Relaxed structures: amorphous SiO2/HfO2 with an oxide layer of 75% Be and 25% Mo

Each slab has the added oxide between SiO2 below and HfO2 above. Learned potentials melted, quenched and relaxed it. DFT then relaxed only its middle, for up to 12 steps.

A slab (Be6Hf24Mo2O108Si24), relaxed in r2SCAN:
164
Lattice="10.5 0 0 0 10.5 0 0 0 28" pbc="T T F"
O 2.121 7.28 5.049
O 0.8 4.905 5.065
O 0.813 2.128 5.41
O 10.127 7.461 5.42
O 3.674 9.359 5.354
O 4.831 1.484 5.458
O 3.021 3.514 5.526
Si 0.868 6.426 5.633
O 6.137 9.443 5.689
Si 1.425 3.586 5.813
O 0.05 10.174 5.823
Si 4.831 10.38 5.932
Si 3.241 7.932 6.021
Si 4.372 2.923 6.214
O 5.405 4.219 6.199
O 4.287 6.705 6.205
O 6.742 6.724 6.441
Si 9.913 8.779 6.373
Si 0.687 0.964 6.56
O 8.355 8.876 6.603
Si 6.857 8.357 6.685
Si 5.452 5.758 6.812
O 2.126 0.716 7.303
O 1.055 6.288 7.251
O 1.073 3.748 7.389
O 2.691 8.242 7.538
O 4.603 10.493 7.525
O 10.264 1.556 7.784
O 4.023 2.496 7.757
O 0.096 8.623 7.836
Si 1.317 7.613 8.141
Si 3.498 0.993 8.155
O 6.269 8.581 8.171
O 5.309 5.519 8.419
Si 0.381 2.865 8.543
O 9.827 3.885 9.268
O 8.097 9.846 9.37
Si 7.064 8.673 9.599
O 1.285 7.1 9.667
O 3.578 1.055 9.771
O 1.341 2.526 9.836
Si 4.828 4.998 9.862
O 3.296 5.502 10.043
O 4.973 3.409 10.052
O 7.624 7.173 10.056
O 3.353 8.41 10.278
Be 9.257 10 10.277
O 10.294 0.584 10.466
Si 2.673 6.909 10.475
Si 4.483 2.038 10.738
O 7.877 4.567 10.701
Si 9.438 4.215 10.799
O 6.067 8.993 10.874
Si 0.549 1.802 11.068
O 5.64 5.763 11.05
Si 7.245 6.013 11.109
O 5.745 1.101 11.181
O 9.351 8.956 11.391
O 9.886 2.88 11.685
O 10.078 5.47 11.687
Si 2.893 8.789 11.828
Si 5.596 10.146 11.858
O 3.744 2.408 12.114
O 2.617 7.15 12.102
O 1.479 9.516 12.056
O 4.018 9.862 12.322
O 1.323 1.588 12.483
Si 10.432 9.277 12.48
O 7.659 6.156 12.704
O 6.335 10.169 13.322
O 10.386 7.927 13.423
Mo 9.84 5.848 13.564
O 9.936 10.322 13.724
Hf 3.084 1.696 13.799
Be 6.5 6.205 13.77
O 5.973 7.706 13.919
O 9.627 4.142 13.973
Hf 0.039 2.218 14.073
O 1.127 5.877 14.122
O 2.761 8.269 14.425
O 1.74 2.947 14.631
O 5.782 5.116 14.61
O 4.835 2.424 14.822
O 1.783 0.432 14.914
O 8.919 6.651 14.869
Mo 5.968 9.172 14.912
O 4.263 10.434 14.915
Si 1.927 7.051 15
Hf 9.627 8.811 15.143
Be 2.874 9.638 15.21
Si 5.576 3.741 15.419
O 7.661 9.127 15.509
O 9.645 2.064 15.861
O 0.671 7.65 15.888
Be 4.709 1.083 15.98
O 6.955 3.316 16.231
O 5.149 8.167 16.221
O 2.654 6.249 16.28
O 6.087 0.459 16.518
Be 8.328 2.522 16.524
O 4.565 4.181 16.687
O 10.273 9.972 16.732
O 2.661 9.592 16.796
Hf 1.499 0.777 16.928
O 3.492 1.622 16.977
O 10.076 4.789 16.998
Hf 4.774 6.32 17.058
O 6.751 5.936 17.437
Hf 0.788 6.306 17.505
O 9.319 7.33 17.843
Be 8.221 6.22 17.94
O 1.402 2.517 18.098
O 8.283 2.521 18.135
Hf 3.571 3.138 18.328
Hf 6.478 0.562 18.402
Hf 6.68 4.017 18.376
Hf 10.192 3.558 18.481
O 4.113 7.298 18.527
Hf 10.046 9.105 18.55
O 5.434 2.331 18.622
Hf 3.098 8.925 18.591
O 1.272 7.852 18.669
O 1.294 10.367 18.92
O 4.794 4.809 18.957
O 1.248 4.98 18.975
O 8.41 5.019 19.002
O 4.799 10.175 18.993
O 8.308 10.207 18.95
O 3.09 3.74 20.626
O 6.588 3.742 20.628
O 10.089 3.736 20.63
O 3.09 8.988 20.642
O 6.588 8.989 20.642
O 10.089 8.985 20.64
O 3.09 1.014 20.829
O 6.593 1.014 20.831
O 10.09 1.009 20.834
O 3.089 6.266 20.827
O 6.595 6.266 20.831
O 10.092 6.264 20.827
Hf 1.34 5.151 21.112
Hf 4.841 5.154 21.112
Hf 8.342 5.152 21.115
Hf 1.341 10.4 21.125
Hf 4.84 10.401 21.125
Hf 8.339 10.399 21.127
Hf 3.091 2.49 22.211
Hf 6.591 2.49 22.212
Hf 10.091 2.485 22.214
Hf 3.091 7.733 22.221
Hf 6.592 7.735 22.223
Hf 10.092 7.732 22.221
O 1.341 1.342 22.644
O 4.841 1.343 22.642
O 8.341 1.34 22.647
O 1.343 3.78 22.582
O 4.837 3.782 22.583
O 8.336 3.779 22.584
O 1.34 6.586 22.643
O 4.84 6.587 22.641
O 8.346 6.586 22.645
O 1.341 9.027 22.597
O 4.839 9.027 22.597
O 8.336 9.026 22.599

A slab (Be6Hf24Mo2O108Si24), relaxed in r2SCAN:
164
Lattice="10.5 0 0 0 10.5 0 0 0 28" pbc="T T F"
O 8.537 1.519 5.083
O 7.627 9.33 5.119
O 7.318 6.586 5.185
O 9.685 7.836 5.315
O 0.241 3.421 5.425
O 8.149 4.062 5.358
O 1.026 5.926 5.589
Si 9.214 2.897 5.742
O 5.529 4.662 5.73
Si 8.112 7.9 5.749
Si 7.677 0.293 5.813
Si 7.079 5.138 5.919
O 2.837 4.144 5.977
O 6.146 0.677 6.247
Si 1.261 4.443 6.227
Si 0.442 7.311 6.167
O 1.574 8.473 6.433
Si 4.309 4.074 6.655
O 4.557 2.524 6.968
O 8.451 0.153 7.231
O 9.367 2.627 7.34
O 7.882 7.853 7.37
O 7.405 5.312 7.511
Si 5.653 1.527 7.566
O 10.353 6.924 7.618
O 3.285 7.091 7.731
O 0.984 4.418 7.846
Si 2.449 8.462 7.817
Si 8.473 1.536 8.1
O 4.376 4.827 8.09
O 7.002 2.208 8.169
O 3.362 9.729 8.165
Si 7.291 6.694 8.359
O 5.745 7.101 8.507
Si 4.351 6.326 8.666
O 5.287 0.596 8.815
O 1.434 8.451 9.069
Si 0.333 7.297 9.164
Si 3.871 0.116 9.386
Si 0.846 4.447 9.432
O 2.927 1.411 9.514
O 8.976 1.282 9.63
O 9.807 4.012 9.811
O 0.966 5.99 9.859
O 7.795 6.52 9.855
O 3.727 6.317 10.148
O 2.018 3.682 10.223
O 9.818 7.857 10.276
Si 3.137 2.569 10.632
O 4.723 3.012 10.614
O 7.152 4.038 10.817
O 4.044 9.835 10.776
Si 8.744 4.221 11.002
Si 8.68 7.061 11.112
Si 8.455 1.306 11.158
O 6.86 1.523 11.25
Si 6.084 2.957 11.491
Si 3.651 6.393 11.75
O 9.09 5.596 11.787
O 9.077 2.794 11.917
O 2.854 1.937 12.044
O 9.007 0.149 12.064
O 4.576 7.662 12.127
O 8.103 8.034 12.203
Si 4.104 9.214 12.262
O 3.996 4.962 12.375
O 2.27 6.627 12.699
Be 8.331 9.438 12.675
O 2.684 9.257 13.037
O 6 3.138 13.106
O 5.211 9.925 13.191
Be 2.499 2.092 13.437
O 0.951 4.003 13.514
O 1.023 1.494 13.749
Hf 9.868 2.966 13.855
Hf 2.709 4.837 13.921
O 7.753 9.757 14.12
Hf 1.82 7.986 14.263
O 3.325 2.954 14.436
O 8.863 4.253 14.847
Mo 6.173 9.786 14.84
O 5.514 7.933 14.913
O 0.391 9.344 14.868
Hf 5.32 3.033 14.977
O 4.731 5.216 15.011
O 5.653 1.039 15.109
Mo 0.868 0.538 15.272
O 9.543 1.406 15.271
O 1.852 6.094 15.268
O 2.631 0.521 15.505
Si 5.374 6.535 15.725
O 2.854 8.409 15.797
O 6.733 3.339 16.464
O 6.8 6.195 16.46
O 6.726 9.701 16.551
Hf 8.329 4.75 16.7
Be 1.798 5.738 16.763
O 0.884 1.426 16.923
O 4.308 2.803 17.02
O 4.525 6.777 17.131
O 9.62 6.251 17.182
Hf 9.003 1.124 17.347
O 4.383 9.928 17.304
O 1.972 4.361 17.388
O 9.256 9.736 17.43
Hf 3.18 1.053 17.517
O 9.418 3.186 17.481
Hf 3.127 8.322 17.708
O 1.569 6.855 17.913
Be 3.327 3.754 18.034
Be 8.769 8.51 18.173
O 7.234 1.242 18.319
O 1.988 9.944 18.345
Hf 5.961 3.029 18.405
Si 0.05 6.513 18.516
Hf 6.016 9.976 18.509
Hf 0.669 3.17 18.561
O 7.17 4.766 18.606
Hf 6.084 6.501 18.568
O 7.273 8.168 18.588
O 2.504 2.442 18.755
O 4.538 4.535 18.94
O 4.786 1.202 19.038
O 10.267 1.166 19.095
O 9.914 7.913 19.094
O 4.711 8.228 19.124
O 10.385 4.979 19.157
Be 0.793 10.396 19.206
O 0.73 3 20.743
O 5.978 3.005 20.722
O 0.729 6.504 20.746
O 5.976 6.509 20.725
O 0.73 10.007 20.744
O 5.975 10.015 20.721
O 3.449 3.007 20.926
O 8.703 3.002 20.93
O 3.446 6.508 20.923
O 8.703 6.505 20.933
O 3.446 10.008 20.924
O 8.702 10.004 20.928
Hf 4.566 1.258 21.205
Hf 9.821 1.253 21.225
Hf 4.564 4.758 21.206
Hf 9.818 4.753 21.228
Hf 4.563 8.259 21.204
Hf 9.819 8.256 21.227
Hf 1.985 3.004 22.325
Hf 7.226 3.003 22.311
Hf 1.985 6.506 22.325
Hf 7.226 6.506 22.312
Hf 1.985 10.006 22.326
Hf 7.226 10.007 22.31
O 0.69 1.257 22.702
O 3.134 1.255 22.742
O 5.934 1.262 22.682
O 8.376 1.252 22.744
O 0.688 4.755 22.702
O 3.132 4.757 22.74
O 5.933 4.76 22.679
O 8.372 4.753 22.743
O 0.689 8.257 22.702
O 3.133 8.256 22.741
O 5.933 8.265 22.675
O 8.373 8.256 22.745

A slab (Be6Hf24Mo2O108Si24), relaxed in r2SCAN:
164
Lattice="10.5 0 0 0 10.5 0 0 0 28" pbc="T T F"
O 0.289 7.352 5.129
O 8.168 8.371 5.128
O 7.539 0.433 5.287
O 8.546 5.795 5.337
O 2.95 8.216 5.334
O 5.524 9.154 5.259
O 7.878 3.098 5.663
Si 9.219 7.242 5.662
Si 7.068 9.426 5.729
O 3.415 0.221 5.989
O 10.325 4.081 6.034
Si 4.06 9.236 5.988
O 9.895 1.526 6.056
Si 1.636 7.568 6.055
Si 8.265 1.59 6.165
O 1.94 2.366 6.183
Si 8.732 4.411 6.156
Si 0.412 2.685 6.599
O 2.099 6.208 6.828
Si 2.875 1.327 7.033
O 1.203 8.597 7.245
O 9.375 7.399 7.279
O 7.112 9.356 7.361
O 4.313 8.902 7.54
O 7.849 1.303 7.743
O 4.19 2.051 7.679
O 8.316 4.594 7.699
Si 10.303 8.498 8.043
O 9.588 9.929 7.993
O 1.874 0.763 8.223
O 0.317 2.795 8.228
O 5.764 4.244 8.228
O 3.12 4.274 8.253
Si 2.657 5.803 8.303
Si 8.041 10.284 8.329
Si 4.426 3.384 8.582
O 3.954 6.67 8.759
Si 7.201 4.526 8.865
Si 4.221 8.232 9.011
Si 0.767 1.918 9.487
O 7.158 5.978 9.51
Be 2.505 10.409 9.532
O 1.664 6.189 9.551
O 0.096 8.197 9.594
O 2.71 8.669 9.731
O 3.974 0.311 9.835
O 7.548 10.093 9.825
O 5.521 8.385 9.939
O 4.556 2.949 10.135
O 7.526 3.47 10.214
O 9.809 2.25 10.264
Si 1.449 7.636 10.275
O 1.273 0.493 10.46
O 1.755 2.809 10.482
O 9.422 5.175 10.534
Si 6.873 8.905 10.711
Si 4.466 1.442 10.83
Si 8.091 6.205 10.83
Si 9.137 3.591 10.876
O 8.081 7.826 10.886
O 5.979 1.408 11.385
Be 6.551 2.841 11.508
Si 1.8 1.62 11.623
O 1.315 7.716 11.872
O 3.34 1.458 12.05
O 7.473 5.602 12.112
O 6.393 9.495 12.145
O 8.384 0.818 12.385
O 9.229 3.299 12.485
Be 6.83 0.525 12.556
O 0.664 1.564 12.723
Si 9.541 1.719 12.969
O 6.583 3.337 12.952
Be 7.329 4.649 13.222
Be 5.536 8.779 13.246
O 5.72 7.336 13.493
Si 0.859 7.941 13.454
O 1.572 4.069 13.688
O 0.163 9.413 13.731
O 10.305 6.818 13.924
O 6.184 0.936 13.959
Be 6.433 2.437 14.206
O 4.487 9.472 14.187
O 2.227 7.989 14.341
O 4.238 4.902 14.353
O 9.576 1.397 14.598
O 7.467 5.246 14.616
O 3.482 2.156 14.655
Mo 2.883 3.823 14.731
Hf 5.712 6.29 15.066
Si 3.492 8.571 15.182
Mo 9.91 10.183 15.325
Hf 9.058 6.368 15.448
Hf 4.844 0.695 15.477
O 8.904 8.642 15.459
O 6.26 2.698 15.718
O 4.256 7.384 15.939
O 9.102 4.364 16.192
O 3.268 9.824 16.214
O 7.244 7.056 16.311
O 0.836 10.14 16.267
O 2.416 4.027 16.523
O 0.1 6.211 16.791
O 6.103 10.366 16.79
O 8.887 0.18 16.862
O 5.491 4.983 16.909
Hf 7.342 3.792 17.124
O 4.036 1.581 17.309
Hf 7.626 8.887 17.361
Hf 0.118 3.897 17.483
Hf 4.242 3.59 17.675
O 0.667 2.045 17.807
O 1.858 8.151 18.141
Hf 2.246 10.029 18.077
O 8.832 2.913 18.193
O 9.18 8.069 18.23
O 5.992 2.737 18.37
O 6.157 8.132 18.445
Hf 5.643 0.748 18.6
Hf 9.509 1.059 18.629
Hf 0.28 7.037 18.574
Hf 5.769 6.267 18.662
O 7.352 5.157 18.8
O 7.563 10.495 19.027
O 4.114 4.938 19.087
O 0.46 5.001 19.057
O 3.996 10.184 19.098
O 0.493 10.266 19.098
O 2.267 6.321 20.75
O 2.275 1.073 20.756
O 5.771 1.07 20.754
O 9.274 1.068 20.754
O 5.774 6.318 20.752
O 9.276 6.318 20.752
O 2.272 3.795 20.945
O 5.774 3.793 20.946
O 9.274 3.79 20.941
O 2.274 9.047 20.947
O 5.773 9.043 20.944
O 9.274 9.042 20.943
Hf 0.522 4.912 21.234
Hf 4.023 4.91 21.233
Hf 7.525 4.91 21.234
Hf 0.524 10.163 21.237
Hf 4.024 10.163 21.238
Hf 7.524 10.16 21.236
Hf 2.273 2.327 22.338
Hf 5.773 2.325 22.337
Hf 9.274 2.326 22.336
Hf 2.272 7.575 22.334
Hf 5.773 7.575 22.334
Hf 9.274 7.575 22.335
O 0.524 1.035 22.709
O 4.024 1.036 22.711
O 7.523 1.034 22.706
O 0.523 6.284 22.708
O 4.019 6.285 22.701
O 7.525 6.284 22.704
O 0.521 3.477 22.763
O 4.023 3.477 22.763
O 7.525 3.476 22.764
O 0.522 8.726 22.764
O 4.024 8.725 22.763
O 7.522 8.725 22.763

A slab (Be6Hf24Mo2O108Si24), relaxed in r2SCAN:
164
Lattice="10.5 0 0 0 10.5 0 0 0 29" pbc="T T F"
O 8.62 4.161 5.451
O 5.714 4.137 5.643
O 0.747 5.16 5.609
O 2.702 7.331 5.737
O 5.277 7.773 5.923
O 3.892 2.138 6.071
Si 7.195 4.681 6.122
O 7.341 6.293 6.06
O 3.81 9.864 6.248
Si 10.064 4.243 6.271
Si 2.022 5.938 6.326
O 3.202 4.806 6.359
Si 4.367 3.67 6.494
Si 3.845 8.242 6.491
O 0.061 2.708 6.62
O 7.486 8.92 6.709
Si 6.628 7.547 6.777
O 9.301 0.423 6.889
Si 3.911 0.792 7.029
Si 8.727 9.537 7.54
O 9.757 8.275 7.622
Si 9.943 1.676 7.744
O 7.202 4.192 7.659
O 9.688 4.899 7.722
O 1.394 6.51 7.708
O 2.667 0.768 8.04
O 5.21 1.019 8.025
O 4.679 3.568 8.083
O 3.847 7.892 8.095
O 6.277 7.185 8.344
Si 0.535 7.675 8.429
Si 8.517 4.153 8.579
O 8.979 2.593 8.696
O 1.433 8.998 8.673
O 0.371 0.977 8.875
Si 5.148 2.332 9.012
O 8.257 10.079 8.991
Si 1.675 0.043 9.077
Si 4.896 7.31 9.201
O 6.527 2.633 9.806
O 0.012 6.975 9.775
O 8.243 5.042 9.878
O 4.368 5.926 9.925
O 4.076 2.167 10.212
O 5.008 8.304 10.438
O 2.307 0.067 10.532
Si 8.322 10.192 10.62
O 1.966 5.56 10.939
O 9.805 9.649 11.058
O 8.204 1.203 11.203
Si 0.584 6.376 11.162
Si 7.154 2.405 11.29
Si 3.543 5.594 11.294
O 6.991 9.558 11.301
Si 8.368 5.149 11.499
Si 4.214 2.514 11.777
O 9.949 5.431 11.814
Si 5.547 8.988 11.788
O 7.956 3.629 11.914
O 3.906 4.098 11.998
O 0.917 7.691 12.041
Si 2.778 0.089 12.065
O 7.414 6.176 12.23
O 4.238 9.886 12.218
O 5.783 2.192 12.251
Si 0.188 9.103 12.332
O 3.119 1.62 12.555
O 3.917 6.439 12.596
O 1.448 10.046 12.835
O 5.91 8.204 13.158
O 9.554 8.899 13.424
Be 6.922 6.905 13.474
Hf 3.908 5.23 14.26
O 7.627 2.945 14.383
O 1.998 5.76 14.384
O 6.068 0.422 14.481
Be 5.018 7.881 14.462
O 4.641 3.256 14.571
O 5.641 6.306 14.631
Mo 6.072 2.164 14.811
O 8.022 7.165 14.763
Si 9.167 8.394 14.915
O 3.538 8.155 15.171
Be 6.866 9.751 15.239
O 8.33 9.644 15.499
O 0.062 7.887 15.571
O 5.85 8.665 15.721
Hf 1.891 7.093 15.78
Hf 8.353 3.557 16.236
Be 4.375 9.052 16.219
O 9.795 4.804 16.274
O 3.632 5.658 16.284
Hf 6.755 6.826 16.433
O 3.555 0.067 16.484
O 6.453 2.181 16.507
O 7.122 4.865 16.948
O 8.139 7.624 17.524
O 1.48 6.188 17.675
O 1.85 8.689 17.686
O 4.47 8.872 17.802
O 1.619 3.672 17.876
O 4.927 3.825 17.944
O 8.991 2.881 17.954
Hf 3.256 4.952 18.113
Mo 2.934 10.201 18.085
O 1.254 0.561 18.234
Hf 10.431 4.925 18.156
O 5.732 6.344 18.322
Be 6.208 4.753 18.353
O 8.865 10.385 18.659
Be 10.424 0.029 19.084
O 3.486 1.207 19.097
O 10.084 6.677 19.233
Hf 8.632 8.417 19.214
Hf 1.458 7.591 19.363
Hf 4.95 7.81 19.417
O 6.567 1.2 19.495
Hf 8.455 1.757 19.519
Hf 1.509 2.377 19.457
Hf 5.142 2.523 19.46
O 3.27 6.516 19.461
O 6.687 3.946 19.745
O 3.243 3.683 19.907
O 0.033 3.885 19.89
O 6.751 8.735 19.87
O 0.071 9.118 19.853
O 3.177 9.126 19.851
O 10.37 1.281 20.045
O 1.551 2.64 21.515
O 5.049 2.645 21.513
O 8.558 2.64 21.515
O 1.554 7.889 21.523
O 5.053 7.894 21.521
O 8.562 7.889 21.524
O 1.552 5.168 21.716
O 5.054 5.172 21.708
O 8.554 5.168 21.713
O 1.55 10.417 21.718
O 5.051 10.419 21.712
O 8.554 10.416 21.717
Hf 3.303 4.057 21.997
Hf 6.803 4.058 21.996
Hf 10.303 4.055 22.001
Hf 3.3 9.306 22.005
Hf 6.801 9.306 22.005
Hf 10.303 9.303 22.009
Hf 1.55 1.395 23.103
Hf 5.05 1.395 23.097
Hf 8.552 1.392 23.101
Hf 1.554 6.64 23.107
Hf 5.055 6.642 23.103
Hf 8.556 6.639 23.106
O 3.301 0.249 23.527
O 6.799 0.249 23.525
O 10.3 0.247 23.531
O 3.3 2.69 23.471
O 6.8 2.689 23.467
O 10.301 2.688 23.477
O 3.307 5.495 23.525
O 6.803 5.495 23.524
O 10.303 5.494 23.529
O 3.302 7.938 23.479
O 6.805 7.937 23.477
O 10.306 7.936 23.486

A slab (Be6Hf24Mo2O108Si24), relaxed in r2SCAN:
164
Lattice="10.5 0 0 0 10.5 0 0 0 28" pbc="T T F"
O 6.755 5.609 5.099
O 3.919 6.022 5.089
O 9.316 6.219 5.106
O 10.026 8.776 5.105
O 8.464 3.611 5.273
O 1.366 6.71 5.272
O 8.96 0.891 5.488
Si 8.218 5.173 5.672
Si 10.4 7.28 5.673
O 2.693 2.35 5.786
O 5.055 3.831 5.84
Si 5.292 5.45 5.772
O 0.951 0.298 5.953
Si 9.948 10.167 5.956
Si 2.692 6.386 6.123
Si 8.991 2.382 6.192
O 4.995 1.237 6.48
Si 4.161 2.634 6.458
O 0.071 2.704 6.465
Si 1.38 1.749 6.551
O 3.12 7.67 7.017
O 5.401 6.365 7.139
O 5.299 9.043 7.092
O 2.547 5.173 7.216
O 8.339 5.241 7.291
O 10.437 7.407 7.304
O 8.08 2.36 7.546
O 9.418 9.768 7.454
Si 5.199 0.071 7.606
Si 4.609 7.704 7.675
O 3.86 3.095 7.98
O 1.715 1.569 8.115
O 6.625 0.3 8.314
Si 9.597 8.398 8.304
Si 3.162 4.442 8.544
O 3.906 0.121 8.585
O 8.208 7.57 8.573
Si 8.342 5.941 8.732
Si 7.306 1.715 8.797
O 4.119 7.885 9.248
Si 2.622 0.836 9.273
O 6.253 2.87 9.269
O 1.776 4.296 9.359
O 4.441 5.004 9.368
O 9.787 5.553 9.431
O 7.079 5.387 9.554
Si 5.877 4.349 9.844
O 10.235 8.622 9.753
O 2.056 9.875 9.816
O 8.3 1.375 10.041
Si 0.406 4.614 10.197
Si 3.102 8.69 10.28
O 2.978 1.879 10.424
O 10.082 3.245 10.484
O 1.874 7.584 10.906
Si 9.237 2.074 11.153
Si 0.258 8.119 11.184
O 5.752 4.232 11.435
O 1.016 5.231 11.539
O 4.011 9.213 11.462
Be 2.253 6.092 11.574
Be 3.073 2.277 11.848
O 9.675 7.083 11.845
O 10.236 1.13 11.968
O 3.628 5.828 12.095
O 0.351 9.244 12.312
O 8.216 2.621 12.368
Si 4.638 4.675 12.526
O 3.817 3.285 12.834
O 2.411 1.302 12.925
Be 4.016 8.894 12.896
O 8.34 10.243 13.039
Si 9.981 10.406 13.035
O 9.362 4.809 13.305
Si 9.573 6.455 13.35
O 5.612 5.309 13.709
O 2.99 8.136 13.739
O 5.267 9.106 13.884
Mo 8.652 3.271 14.044
O 8.053 6.75 13.97
Hf 6.74 0.086 14.126
O 0.382 6.858 14.185
O 4.95 1.293 14.408
Mo 3.216 1.67 14.447
Be 1.824 7.367 14.401
O 0.009 0.082 14.523
Si 6.858 5.838 14.633
O 10.091 2.726 14.693
O 7.458 2.043 15.008
Hf 4.431 7.772 15.244
O 7.604 4.477 15.251
O 2.493 0.389 15.441
O 2.556 3.052 15.437
O 7.329 9.644 15.615
Be 0.872 0.472 15.666
O 6.072 6.708 15.733
O 2.593 6.922 15.743
O 5.259 4.105 16.847
Hf 6.858 2.992 16.904
O 4.802 8.728 16.935
O 0.577 1.332 16.96
O 0.144 4.67 17.032
O 0.029 8.034 16.99
O 5.952 1.135 17.231
Hf 1.278 6.496 17.23
Hf 1.61 3.186 17.252
Hf 6.764 9.591 17.464
O 2.604 4.911 17.743
O 8.529 2.65 18.043
O 7.641 5.093 17.993
Be 6.832 6.415 18.142
O 7.584 7.799 18.101
O 8.505 10.227 18.184
O 3.177 2.61 18.358
Hf 4.398 4.528 18.542
Hf 9.891 1.129 18.588
Hf 9.411 4.539 18.635
O 2.426 7.328 18.57
Hf 9.548 8.349 18.604
O 3.118 10.238 18.649
Hf 4.489 1.169 18.703
Hf 3.906 8.492 18.771
O 5.432 6.357 18.944
O 0.385 2.963 19.104
O 10.376 6.391 19.06
O 5.653 2.95 19.176
O 0.278 9.901 19.209
O 5.647 9.876 19.205
O 4.364 1.179 20.795
O 9.614 1.184 20.792
O 4.368 4.68 20.795
O 9.617 4.685 20.794
O 4.37 8.185 20.798
O 9.621 8.178 20.795
O 1.639 1.179 20.988
O 6.888 1.18 20.991
O 1.643 4.68 20.99
O 6.892 4.681 20.989
O 1.648 8.179 20.989
O 6.895 8.178 20.991
Hf 0.525 2.93 21.276
Hf 5.774 2.931 21.279
Hf 0.527 6.431 21.279
Hf 5.778 6.429 21.279
Hf 0.527 9.928 21.275
Hf 5.776 9.928 21.28
Hf 3.11 1.178 22.377
Hf 8.359 1.18 22.377
Hf 3.11 4.677 22.379
Hf 8.362 4.68 22.378
Hf 3.114 8.178 22.38
Hf 8.364 8.179 22.379
O 4.402 2.929 22.747
O 9.652 2.932 22.745
O 4.405 6.427 22.748
O 9.654 9.932 22.743
O 1.961 2.927 22.805
O 7.211 2.932 22.806
O 1.964 6.43 22.808
O 7.215 6.429 22.808
O 9.656 6.429 22.75
O 1.963 9.928 22.804
O 4.405 9.93 22.752
O 7.214 9.928 22.805

A slab (Be6Hf24Mo2O108Si24), relaxed in r2SCAN:
164
Lattice="10.5 0 0 0 10.5 0 0 0 28" pbc="T T F"
O 10.116 6.56 5.145
O 10.09 9.16 5.076
O 9.346 1.275 5.16
O 9.196 4.045 5.292
O 2.081 8.043 5.385
Si 0.441 7.893 5.657
O 7.469 5.895 5.826
Si 9.087 5.543 5.937
O 7.614 9.796 5.948
Si 9.2 10.285 5.852
O 4.703 9.292 5.976
O 5.853 1.203 6.142
Si 9.341 2.633 6.081
O 4.55 5.86 6.132
Si 3.198 8.731 6.457
Si 6.062 10.117 6.487
O 5.995 3.833 6.603
Si 6.083 5.442 6.599
O 0.166 2.857 6.983
Si 6.465 2.39 7.085
O 8.076 2.392 7.06
O 2.293 9.936 7.052
Si 3.392 6.002 7.334
O 0.282 7.858 7.299
O 10.027 10.475 7.257
O 1.754 5.787 7.4
O 9.614 5.577 7.513
O 3.493 7.612 7.61
O 6.267 6.156 8.042
Si 1.002 10.329 7.951
Si 0.398 6.431 8.109
O 6.15 9.936 8.104
O 3.85 4.76 8.303
O 1.461 1.271 8.533
Si 0.568 2.601 8.525
O 6.029 2.026 8.603
O 1.543 3.74 9.181
Si 6.288 0.56 9.292
O 0.863 9.461 9.291
O 9.727 2.429 9.428
Si 3.159 3.751 9.443
O 3.617 2.209 9.608
O 0.636 6.701 9.624
Si 6.219 6.267 9.662
O 7.829 0.497 9.829
O 6.063 4.753 10.256
O 7.633 6.813 10.3
O 4.914 7.108 10.256
O 5.154 0.346 10.434
Si 9.013 1.409 10.478
Si 1.005 10.061 10.792
Si 3.785 1.157 10.864
O 3.626 4.27 10.921
O 2.464 0.218 10.971
O 10.223 0.518 11.11
Si 0.906 7.158 11.148
O 2.441 6.675 11.444
Si 5.115 4.476 11.536
O 8.249 2.265 11.608
O 0.886 8.695 11.644
Si 8.414 6.426 11.692
Si 4.038 6.992 11.662
O 10.037 6.549 11.76
O 8.171 4.854 11.989
O 3.938 1.851 12.312
Si 7.707 3.438 12.547
O 6.001 3.482 12.534
O 4.841 5.781 12.452
O 4.183 8.203 12.701
O 7.918 7.293 12.954
O 6.244 0.988 13.955
O 1.15 10.387 14.04
Hf 4.559 2.389 14.138
O 8.222 3.15 14.05
Be 9.201 6.759 14.101
O 10.434 5.629 14.272
Be 7.024 6.988 14.283
Si 4.261 8.036 14.346
O 8.881 0.295 14.428
O 9.998 8.109 14.511
O 3.622 3.997 14.839
O 3.191 6.833 14.826
O 5.782 7.714 14.845
O 8.045 6.029 14.924
O 3.774 9.406 14.961
Mo 10.463 9.856 15.089
Mo 7.517 1.319 15.16
O 3.186 1.522 15.346
Hf 1.07 6.715 15.474
O 6.085 2.732 15.605
Hf 9.154 4.462 15.638
Be 3.626 5.427 15.617
Be 3.672 0.107 15.798
O 0.394 3.207 16.27
O 8.574 2.347 16.365
O 0.925 8.639 16.408
O 10.473 0.49 16.496
Hf 2.413 3.14 16.491
O 2.157 5.23 16.484
O 7.248 0.177 16.565
O 4.718 5.399 16.782
O 10.219 5.906 16.764
Be 10.09 2.041 16.988
O 4.457 0.097 17.114
O 7.806 4.747 17.134
Hf 5.992 3.806 17.405
Hf 5.982 9.014 17.352
O 7.447 7.743 17.547
O 4.12 2.885 17.643
O 4.63 7.964 18.154
O 1.942 1.947 18.265
O 2.096 7.272 18.416
Hf 0.811 5.698 18.536
Hf 4.069 6.176 18.538
Hf 8.164 6.218 18.541
Hf 0.77 8.87 18.466
Hf 8.015 0.964 18.59
Hf 3.81 1.121 18.633
O 9.821 1.976 18.57
O 6.578 2.292 18.565
O 9.97 7.344 18.799
O 6.024 5.187 19.013
O 6.37 10.059 19.009
O 2.574 4.784 19.085
O 9.602 4.795 19.121
O 9.624 9.975 19.067
O 2.452 10.055 19.078
Be 0.694 1.637 19.194
O 0.84 0.846 20.68
O 4.352 0.841 20.685
O 7.852 0.846 20.682
O 0.835 6.094 20.678
O 4.351 6.091 20.679
O 7.839 6.096 20.681
O 0.841 3.57 20.871
O 4.343 3.565 20.869
O 7.841 3.57 20.873
O 0.846 8.821 20.867
O 4.348 8.818 20.872
O 7.847 8.819 20.878
Hf 2.592 4.684 21.159
Hf 6.092 4.688 21.163
Hf 9.59 4.689 21.162
Hf 2.597 9.937 21.164
Hf 6.099 9.936 21.167
Hf 9.596 9.941 21.165
Hf 0.841 2.104 22.263
Hf 4.344 2.103 22.264
Hf 7.844 2.103 22.264
Hf 0.843 7.354 22.258
Hf 4.346 7.351 22.261
Hf 7.845 7.351 22.265
O 2.594 0.812 22.631
O 6.1 0.813 22.636
O 9.597 0.812 22.638
O 2.593 6.061 22.623
O 6.094 6.061 22.637
O 9.59 6.062 22.633
O 2.593 3.253 22.689
O 6.09 3.254 22.693
O 9.591 3.255 22.691
O 2.594 8.501 22.689
O 6.094 8.503 22.695
O 9.599 8.504 22.691
